Relaxed crystal structures

TaPd2Pt (I4/mmm), relaxed in r2SCAN:
{"group": "I4/mmm", "cell": {"a": 3.885, "c": 8.128}, "sites": [["Pd", "4d", 0, 0.5, 0.25], ["Ta", "2a", 0, 0, 0], ["Pt", "2b", 0, 0, 0.5]]}

TaPd2Pt (I4/mmm), relaxed in LDA:
{"group": "I4/mmm", "cell": {"a": 3.844, "c": 7.993}, "sites": [["Pd", "4d", 0, 0.5, 0.25], ["Ta", "2a", 0, 0, 0], ["Pt", "2b", 0, 0, 0.5]]}

HfPd2Cu (I4/mmm), relaxed in r2SCAN:
{"group": "I4/mmm", "cell": {"a": 3.959, "c": 7.784}, "sites": [["Pd", "4d", 0, 0.5, 0.25], ["Hf", "2a", 0, 0, 0], ["Cu", "2b", 0, 0, 0.5]]}

LiHfPd2 (I4/mmm), relaxed in r2SCAN:
{"group": "I4/mmm", "cell": {"a": 4.161, "c": 7.251}, "sites": [["Pd", "4d", 0, 0.5, 0.25], ["Hf", "2a", 0, 0, 0], ["Li", "2b", 0, 0, 0.5]]}

HfPd2Zn (I4/mmm), relaxed in r2SCAN:
{"group": "I4/mmm", "cell": {"a": 4.044, "c": 7.711}, "sites": [["Pd", "4d", 0, 0.5, 0.25], ["Hf", "2a", 0, 0, 0], ["Zn", "2b", 0, 0, 0.5]]}

TaPd2Cu (I4/mmm), relaxed in r2SCAN:
{"group": "I4/mmm", "cell": {"a": 3.867, "c": 7.765}, "sites": [["Pd", "4d", 0, 0.5, 0.25], ["Ta", "2a", 0, 0, 0], ["Cu", "2b", 0, 0, 0.5]]}

TaPd2Cu (P4/mmm), relaxed in r2SCAN:
{"group": "P4/mmm", "cell": {"a": 2.844, "c": 7.257}, "sites": [["Cu", "1a", 0, 0, 0], ["Ta", "1b", 0, 0, 0.5], ["Pd", "2h", 0.5, 0.5, 0.2339]]}
